Relaxed structures: In0.4375Ga0.5625As0.625Sb0.375/InAs0.5625P0.4375 on InAs(110)

Each layer is strained to the substrate's lattice, and an alloy is one quasirandom cell.

Bulk In0.4375Ga0.5625As0.625Sb0.375, strained in its (110) plane (10 As, 9 Ga, 7 In and 6 Sb atoms), relaxed in r2SCAN+rVV10:
32
Lattice="8.6069 0 0 0 12.172 0 0 0 8.4401" pbc="T T T"
In 0.057 6.316 1.029
As 6.503 10.512 0.984
In 4.262 11.951 1.035
Sb 2.21 4.537 1.072
Sb 6.384 4.741 1.098
As 2.117 10.384 1.086
In 0.059 12.078 1.139
Ga 4.235 6.2 1.168
As 0.105 1.556 3.208
As 4.19 7.571 3.209
Ga 2.175 9.041 3.225
In 6.426 9.045 3.21
Sb 4.228 1.442 3.281
Ga 2.09 3.045 3.29
In 6.54 3.049 3.29
As 0.109 7.671 3.294
As 2.127 4.646 5.241
As 6.482 4.85 5.219
Ga 4.257 6.072 5.194
In 0.043 12.042 5.216
Ga 0.046 6.172 5.27
As 2.224 10.503 5.255
As 6.378 10.625 5.338
Ga 4.254 11.938 5.291
Ga 2.181 3.171 7.242
In 6.407 3.192 7.249
As 0.011 7.746 7.236
Sb 4.202 1.481 7.263
Ga 2.08 9.127 7.338
Ga 6.527 9.149 7.33
Sb 0.084 1.612 7.369
Sb 4.29 7.632 7.373

A superlattice of the two layers (38 As, 18 Ga, 46 In, 14 P and 12 Sb atoms), relaxed in r2SCAN:
128
Lattice="8.6069 0 0 0 12.172 0 0 0 33.6774" pbc="T T T"
In 0.041 0.011 1.049
Sb 6.371 4.712 1.008
Ga 4.253 6.268 1.038
In 4.276 12.062 1.036
Sb 2.22 4.585 1.144
In 0.035 6.302 1.073
As 6.489 10.622 1.085
As 2.127 10.514 1.175
As 0.106 1.649 3.145
As 4.199 7.612 3.137
Ga 2.181 9.107 3.243
Sb 4.221 1.535 3.297
In 6.533 3.138 3.29
As 0.106 7.727 3.298
In 6.424 9.106 3.255
Ga 2.091 3.137 3.356
As 6.486 4.926 5.224
Ga 4.259 6.144 5.156
In 0.045 12.117 5.156
As 2.124 4.728 5.289
Ga 0.046 6.254 5.29
As 2.222 10.565 5.267
Ga 4.254 12.002 5.288
As 6.382 10.696 5.364
Sb 4.202 1.548 7.266
Sb 0.086 1.674 7.331
Ga 2.182 3.239 7.272
In 6.408 3.259 7.253
Sb 4.292 7.704 7.34
As 0.01 7.819 7.256
Ga 2.081 9.198 7.346
Ga 6.528 9.223 7.352
As 6.501 10.586 9.443
Sb 2.213 4.602 9.537
In 0.054 6.373 9.478
As 2.121 10.462 9.52
In 4.266 12.027 9.487
Sb 6.383 4.794 9.556
Ga 4.239 6.266 9.57
In 0.059 12.15 9.555
As 0.105 1.622 11.634
As 4.193 7.638 11.605
Ga 2.177 9.111 11.645
Sb 4.224 1.503 11.747
As 0.109 7.742 11.734
In 6.428 9.119 11.667
Ga 2.086 3.111 11.755
In 6.539 3.111 11.765
Ga 4.258 6.133 13.577
As 2.122 4.71 13.7
As 6.482 4.913 13.697
Ga 0.042 6.244 13.706
As 2.217 10.562 13.678
In 0.049 12.12 13.652
As 6.389 10.696 13.802
Ga 4.253 12.006 13.768
Sb 4.211 1.583 15.735
Ga 2.168 3.258 15.733
Sb 4.307 7.708 15.712
As 8.604 7.756 15.706
Ga 2.073 9.16 15.736
Sb 0.08 1.675 15.82
In 6.424 3.279 15.759
Ga 6.531 9.217 15.798
As 2.144 4.547 17.826
In 0.018 6.149 17.847
As 2.136 10.525 17.815
P 6.476 10.537 17.812
In 4.344 12.018 17.915
As 6.471 4.62 18
In 4.289 6.075 17.987
In 8.572 12.048 17.959
In 2.145 2.939 19.945
As 4.322 1.416 20.033
As 8.6 7.587 20.045
In 6.465 9.134 19.988
As 8.591 1.416 20.092
In 6.463 2.992 20.077
As 4.311 7.605 20.115
In 2.141 9.098 20.052
As 2.149 4.503 22.088
P 2.144 10.587 22.143
P 6.463 10.578 22.126
In 4.306 12.009 22.144
P 6.462 4.509 22.152
In 4.351 5.999 22.213
In 8.562 6.006 22.158
In 8.604 12.038 22.218
As 4.317 1.447 24.211
P 8.591 1.437 24.239
In 2.105 2.907 24.191
In 6.499 2.95 24.183
P 4.315 7.572 24.242
P 8.596 7.573 24.196
In 2.153 9.003 24.174
In 6.455 9.042 24.201
As 2.143 4.52 26.28
As 6.463 4.531 26.294
In 0.002 6.073 26.278
In 4.301 6.06 26.315
As 2.144 10.571 26.312
P 6.464 10.569 26.288
In 4.352 12.047 26.309
In 8.559 12.083 26.3
As 4.32 1.45 28.42
In 2.148 2.967 28.411
In 6.457 3.019 28.449
As 8.592 7.564 28.449
In 6.461 9.121 28.414
As 8.588 1.44 28.453
As 4.317 7.564 28.496
In 2.145 9.077 28.493
As 2.146 4.53 30.539
P 6.459 4.52 30.526
P 6.452 10.573 30.53
In 4.306 12.003 30.496
In 8.557 6.019 30.593
P 2.149 10.588 30.566
In 8.599 12.029 30.571
In 4.351 6.014 30.653
In 6.487 2.927 32.528
As 4.308 1.411 32.575
P 8.599 1.432 32.595
In 2.116 2.885 32.587
P 8.604 7.647 32.586
In 2.157 9.05 32.624
In 6.444 9.06 32.615
P 4.295 7.578 32.721
